Relaxed structures from a DFT study of InSb (F-43m); in tension along [100]

They can include metastable forms, forms that only their symmetry keeps from distorting, and reference structures, such as a clean host or a free molecule. Many lattices were held, and may come from another functional.

The crystal (InSb), relaxed in r2SCAN with its tensile strain held at 1% and its other strains free:
{"group": "I-4m2", "cell": {"a": 4.622, "c": 6.624}, "sites": [["In", "2a", 0, 0, 0], ["Sb", "2d", 0, 0.5, 0.75]]}

The crystal (InSb), relaxed in r2SCAN with its tensile strain held at 2.5% and its other strains free:
{"group": "I-4m2", "cell": {"a": 4.599, "c": 6.722}, "sites": [["In", "2a", 0, 0, 0], ["Sb", "2d", 0, 0.5, 0.75]]}

The crystal (InSb), relaxed in r2SCAN with its tensile strain held at 5% and its other strains free:
{"group": "I-4m2", "cell": {"a": 4.563, "c": 6.886}, "sites": [["In", "2a", 0, 0, 0], ["Sb", "2d", 0, 0.5, 0.75]]}

The crystal (InSb), relaxed in r2SCAN with its tensile strain held at 7.5% and its other strains free:
{"group": "I-4m2", "cell": {"a": 4.531, "c": 7.05}, "sites": [["In", "2a", 0, 0, 0], ["Sb", "2d", 0, 0.5, 0.75]]}

The crystal (InSb), relaxed in r2SCAN with its tensile strain held at 10% and its other strains free:
{"group": "I-4m2", "cell": {"a": 4.5, "c": 7.214}, "sites": [["In", "2a", 0, 0, 0], ["Sb", "2d", 0, 0.5, 0.75]]}

The crystal (InSb), relaxed in r2SCAN with its tensile strain held at 12.5% and its other strains free:
{"group": "I-4m2", "cell": {"a": 4.474, "c": 7.378}, "sites": [["In", "2a", 0, 0, 0], ["Sb", "2d", 0, 0.5, 0.75]]}

The crystal (InSb), relaxed in r2SCAN with its tensile strain held at 15% and its other strains free:
{"group": "I-4m2", "cell": {"a": 4.449, "c": 7.542}, "sites": [["In", "2a", 0, 0, 0], ["Sb", "2d", 0, 0.5, 0.75]]}

The crystal (InSb), relaxed in r2SCAN with its tensile strain held at 17.5% and its other strains free:
{"group": "I-4m2", "cell": {"a": 4.426, "c": 7.706}, "sites": [["In", "2a", 0, 0, 0], ["Sb", "2d", 0, 0.5, 0.75]]}

The crystal (InSb), relaxed in r2SCAN with its tensile strain held at 20% and its other strains free:
{"group": "I-4m2", "cell": {"a": 4.402, "c": 7.87}, "sites": [["In", "2a", 0, 0, 0], ["Sb", "2d", 0, 0.5, 0.75]]}

The crystal (InSb), relaxed in r2SCAN with its tensile strain held at 22.5% and its other strains free:
{"group": "I-4m2", "cell": {"a": 4.381, "c": 8.034}, "sites": [["In", "2a", 0, 0, 0], ["Sb", "2d", 0, 0.5, 0.75]]}

The crystal (InSb), relaxed in r2SCAN with its tensile strain held at 25% and its other strains free:
{"group": "I-4m2", "cell": {"a": 4.351, "c": 8.198}, "sites": [["In", "2a", 0, 0, 0], ["Sb", "2d", 0, 0.5, 0.75]]}

The crystal (InSb), relaxed in r2SCAN with its tensile strain held at 27.5% and its other strains free:
{"group": "I-4m2", "cell": {"a": 4.322, "c": 8.362}, "sites": [["In", "2a", 0, 0, 0], ["Sb", "2d", 0, 0.5, 0.75]]}

The crystal (InSb), relaxed in r2SCAN with its tensile strain held at 32.5% and its other strains free:
{"group": "I-4m2", "cell": {"a": 4.244, "c": 8.69}, "sites": [["In", "2a", 0, 0, 0], ["Sb", "2d", 0, 0.5, 0.75]]}

The crystal (InSb), relaxed in r2SCAN with its tensile strain held at 30% and its other strains free:
{"group": "I-4m2", "cell": {"a": 4.288, "c": 8.526}, "sites": [["In", "2a", 0, 0, 0], ["Sb", "2d", 0, 0.5, 0.75]]}

The crystal (InSb), relaxed in PBEsol with its tensile strain held at 1% and its other strains free:
{"group": "I-4m2", "cell": {"a": 4.593, "c": 6.583}, "sites": [["In", "2a", 0, 0, 0], ["Sb", "2d", 0, 0.5, 0.75]]}

The crystal (InSb), relaxed in PBEsol with its tensile strain held at 2.5% and its other strains free:
{"group": "I-4m2", "cell": {"a": 4.569, "c": 6.681}, "sites": [["In", "2a", 0, 0, 0], ["Sb", "2d", 0, 0.5, 0.75]]}

The crystal (InSb), relaxed in PBEsol with its tensile strain held at 5% and its other strains free:
{"group": "I-4m2", "cell": {"a": 4.533, "c": 6.844}, "sites": [["In", "2a", 0, 0, 0], ["Sb", "2d", 0, 0.5, 0.75]]}

The crystal (InSb), relaxed in PBEsol with its tensile strain held at 7.5% and its other strains free:
{"group": "I-4m2", "cell": {"a": 4.498, "c": 7.006}, "sites": [["In", "2a", 0, 0, 0], ["Sb", "2d", 0, 0.5, 0.75]]}

The crystal (InSb), relaxed in PBEsol with its tensile strain held at 10% and its other strains free:
{"group": "I-4m2", "cell": {"a": 4.466, "c": 7.169}, "sites": [["In", "2a", 0, 0, 0], ["Sb", "2d", 0, 0.5, 0.75]]}

The crystal (InSb), relaxed in PBEsol with its tensile strain held at 12.5% and its other strains free:
{"group": "I-4m2", "cell": {"a": 4.438, "c": 7.332}, "sites": [["In", "2a", 0, 0, 0], ["Sb", "2d", 0, 0.5, 0.75]]}

The crystal (InSb), relaxed in PBEsol with its tensile strain held at 15% and its other strains free:
{"group": "I-4m2", "cell": {"a": 4.409, "c": 7.495}, "sites": [["In", "2a", 0, 0, 0], ["Sb", "2d", 0, 0.5, 0.75]]}

The crystal (InSb), relaxed in PBEsol with its tensile strain held at 17.5% and its other strains free:
{"group": "I-4m2", "cell": {"a": 4.383, "c": 7.658}, "sites": [["In", "2a", 0, 0, 0], ["Sb", "2d", 0, 0.5, 0.75]]}

The crystal (InSb), relaxed in PBEsol with its tensile strain held at 20% and its other strains free:
{"group": "I-4m2", "cell": {"a": 4.353, "c": 7.821}, "sites": [["In", "2a", 0, 0, 0], ["Sb", "2d", 0, 0.5, 0.75]]}

The crystal (InSb), relaxed in PBEsol with its tensile strain held at 22.5% and its other strains free:
{"group": "I-4m2", "cell": {"a": 4.321, "c": 7.984}, "sites": [["In", "2a", 0, 0, 0], ["Sb", "2d", 0, 0.5, 0.75]]}

The crystal (InSb), relaxed in PBEsol with its tensile strain held at 25% and its other strains free:
{"group": "I-4m2", "cell": {"a": 4.288, "c": 8.147}, "sites": [["In", "2a", 0, 0, 0], ["Sb", "2d", 0, 0.5, 0.75]]}

The crystal (InSb), relaxed in PBEsol with its tensile strain held at 30% and its other strains free:
{"group": "I-4m2", "cell": {"a": 4.188, "c": 8.473}, "sites": [["In", "2a", 0, 0, 0], ["Sb", "2d", 0, 0.5, 0.75]]}

The crystal (InSb), relaxed in PBEsol with its tensile strain held at 28.75% and its other strains free:
{"group": "I-4m2", "cell": {"a": 4.223, "c": 8.391}, "sites": [["In", "2a", 0, 0, 0], ["Sb", "2d", 0, 0.5, 0.75]]}

The crystal (InSb), relaxed in PBEsol with its tensile strain held at 27.5% and its other strains free:
{"group": "I-4m2", "cell": {"a": 4.247, "c": 8.31}, "sites": [["In", "2a", 0, 0, 0], ["Sb", "2d", 0, 0.5, 0.75]]}

The crystal (InSb), relaxed in RPBE with the lattice free:
{"group": "F-43m", "cell": {"a": 6.716}, "sites": [["In", "4a", 0, 0, 0], ["Sb", "4d", 0.25, 0.25, 0.75]]}

The crystal (InSb), relaxed in RPBE with its tensile strain held at 1% and its other strains free:
{"group": "I-4m2", "cell": {"a": 4.734, "c": 6.783}, "sites": [["In", "2a", 0, 0, 0], ["Sb", "2d", 0, 0.5, 0.75]]}

The crystal (InSb), relaxed in RPBE with its tensile strain held at 2.5% and its other strains free:
{"group": "I-4m2", "cell": {"a": 4.711, "c": 6.884}, "sites": [["In", "2a", 0, 0, 0], ["Sb", "2d", 0, 0.5, 0.75]]}

The crystal (InSb), relaxed in RPBE with its tensile strain held at 5% and its other strains free:
{"group": "I-4m2", "cell": {"a": 4.678, "c": 7.052}, "sites": [["In", "2a", 0, 0, 0], ["Sb", "2d", 0, 0.5, 0.75]]}

The crystal (InSb), relaxed in RPBE with its tensile strain held at 7.5% and its other strains free:
{"group": "I-4m2", "cell": {"a": 4.648, "c": 7.22}, "sites": [["In", "2a", 0, 0, 0], ["Sb", "2d", 0, 0.5, 0.75]]}

The crystal (InSb), relaxed in RPBE with its tensile strain held at 10% and its other strains free:
{"group": "I-4m2", "cell": {"a": 4.62, "c": 7.388}, "sites": [["In", "2a", 0, 0, 0], ["Sb", "2d", 0, 0.5, 0.75]]}

The crystal (InSb), relaxed in RPBE with its tensile strain held at 12.5% and its other strains free:
{"group": "I-4m2", "cell": {"a": 4.594, "c": 7.556}, "sites": [["In", "2a", 0, 0, 0], ["Sb", "2d", 0, 0.5, 0.75]]}

The crystal (InSb), relaxed in RPBE with its tensile strain held at 15% and its other strains free:
{"group": "I-4m2", "cell": {"a": 4.571, "c": 7.724}, "sites": [["In", "2a", 0, 0, 0], ["Sb", "2d", 0, 0.5, 0.75]]}

The crystal (InSb), relaxed in RPBE with its tensile strain held at 17.5% and its other strains free:
{"group": "I-4m2", "cell": {"a": 4.547, "c": 7.892}, "sites": [["In", "2a", 0, 0, 0], ["Sb", "2d", 0, 0.5, 0.75]]}

The crystal (InSb), relaxed in RPBE with its tensile strain held at 20% and its other strains free:
{"group": "I-4m2", "cell": {"a": 4.527, "c": 8.059}, "sites": [["In", "2a", 0, 0, 0], ["Sb", "2d", 0, 0.5, 0.75]]}

The crystal (InSb), relaxed in RPBE with its tensile strain held at 22.5% and its other strains free:
{"group": "I-4m2", "cell": {"a": 4.499, "c": 8.227}, "sites": [["In", "2a", 0, 0, 0], ["Sb", "2d", 0, 0.5, 0.75]]}

The crystal (InSb), relaxed in RPBE with its tensile strain held at 25% and its other strains free:
{"group": "I-4m2", "cell": {"a": 4.474, "c": 8.395}, "sites": [["In", "2a", 0, 0, 0], ["Sb", "2d", 0, 0.5, 0.75]]}

The crystal (InSb), relaxed in RPBE with its tensile strain held at 27.5% and its other strains free:
{"group": "I-4m2", "cell": {"a": 4.444, "c": 8.563}, "sites": [["In", "2a", 0, 0, 0], ["Sb", "2d", 0, 0.5, 0.75]]}

The crystal (InSb), relaxed in RPBE with its tensile strain held at 32.5% and its other strains free:
{"group": "I-4m2", "cell": {"a": 4.359, "c": 8.899}, "sites": [["In", "2a", 0, 0, 0], ["Sb", "2d", 0, 0.5, 0.75]]}

The crystal (InSb), relaxed in RPBE with its tensile strain held at 30% and its other strains free:
{"group": "I-4m2", "cell": {"a": 4.406, "c": 8.731}, "sites": [["In", "2a", 0, 0, 0], ["Sb", "2d", 0, 0.5, 0.75]]}
